Relaxed point defects in CuSiGeP3 (Cc)

Each is one defect in a periodic cell, named by the atoms that it adds and removes. Nearby atoms may have rearranged, and its site needn't be the most stable one. Unless it was free, the lattice is the bulk crystal's, which may come from another functional.

One interstitial H atom (Cu8Ge8HP24Si8, charge +1), loosely relaxed in r2SCAN:
49
Lattice="-5.3396 -5.6231 6.0826 5.3396 -5.6231 -6.0826 7.5524 -5.6231 6.1506" pbc="T T T"
Cu 4.304 -6.562 -3.053
Ge 7.499 -8.416 -3.031
P 3.297 -8.444 -2.394
P 6.418 -6.475 -2.255
P 3.235 -4.744 -2.284
Ge 3.253 -8.503 -0.059
Cu 6.461 -10.294 0.015
Ge 9.634 -8.404 0.047
Si 6.566 -6.526 0.029
Cu 3.263 -4.636 -0.019
P 2.173 -6.5 0.499
P 5.478 -8.411 0.708
P 2.235 -2.79 0.692
P 2.12 -10.378 0.776
P 8.577 -10.366 0.811
P 5.36 -4.743 0.809
H 1.998 -6.91 1.847
Ge -1.094 -8.439 3.04
Si -0.963 -4.706 3.02
Cu 5.384 -12.181 3.051
Si 2.286 -10.32 3.065
Si 8.714 -10.308 3.094
Ge 5.374 -8.461 3.071
Si 5.508 -4.683 3.091
Cu 2.181 -6.532 3.54
P 4.404 -14.057 3.77
P 7.506 -12.111 3.819
P 1.149 -8.476 3.779
P 7.624 -8.428 3.77
P -2.158 -6.485 3.806
P 1.082 -4.664 3.834
P 4.345 -10.363 3.853
P 4.363 -6.492 3.88
Cu 7.563 -15.922 6.123
Si 7.557 -12.165 6.087
Cu 4.329 -10.282 6.106
Ge 1.078 -8.398 6.143
Ge 7.536 -8.396 6.129
Si -2.007 -6.541 6.09
Si 4.456 -6.535 6.164
P 6.555 -14.061 6.824
P 3.341 -8.413 6.813
P 3.286 -12.104 6.9
P 6.447 -10.346 6.893
P 0.051 -6.477 6.886
P 6.522 -6.492 6.933
Cu 3.282 -12.18 9.152
Ge 3.244 -8.454 9.17
P 2.232 -10.365 9.952

One interstitial H atom (Cu8Ge8HP24Si8, charge -1), loosely relaxed in r2SCAN:
49
Lattice="-5.3396 -5.6231 6.0826 5.3396 -5.6231 -6.0826 7.5524 -5.6231 6.1506" pbc="T T T"
Cu 4.224 -6.567 -3.056
P 3.274 -8.466 -2.365
P 3.211 -4.733 -2.254
P 6.305 -6.535 -2.188
Cu 6.419 -10.299 0.029
Ge 3.164 -8.376 -0.007
Si 0.09 -6.535 0.027
Cu 3.187 -4.654 0.008
Ge 9.604 -8.391 0.074
Si 6.485 -6.534 0.069
P 2.062 -10.294 0.695
P 5.416 -8.423 0.737
P 2.167 -2.801 0.723
P 8.54 -10.358 0.838
P 2.152 -6.48 0.82
P 5.307 -4.723 0.819
H 3.036 -11.972 2.307
Si 2.414 -10.683 2.919
Cu 5.459 -12.218 3.095
Si 8.703 -10.315 3.123
Ge -1.042 -8.458 3.082
Ge 5.341 -8.449 3.109
Cu 2.131 -6.66 3.074
Si -0.961 -4.736 3.085
Si 5.447 -4.688 3.1
Ge 2.073 -2.843 3.099
P 1.217 -8.619 3.726
P 4.364 -14.054 3.796
P 7.598 -8.435 3.795
P 7.545 -12.127 3.896
P 4.406 -10.377 3.889
P -2.154 -6.519 3.862
P 4.255 -6.487 3.862
P 1.105 -4.804 3.852
Cu 7.489 -15.883 6.096
Cu 4.313 -10.283 6.141
Ge 1.053 -8.411 6.061
Si 4.401 -6.53 6.148
Ge 7.487 -8.409 6.157
Si -2.075 -6.515 6.188
P 3.303 -8.41 6.822
P 6.525 -14.025 6.855
P 3.226 -12.1 6.916
P 6.431 -10.368 6.947
P 0.037 -6.508 6.906
P 6.469 -6.475 6.92
Cu 3.282 -12.192 9.177
Ge 3.234 -8.463 9.18
P 2.186 -10.374 9.935
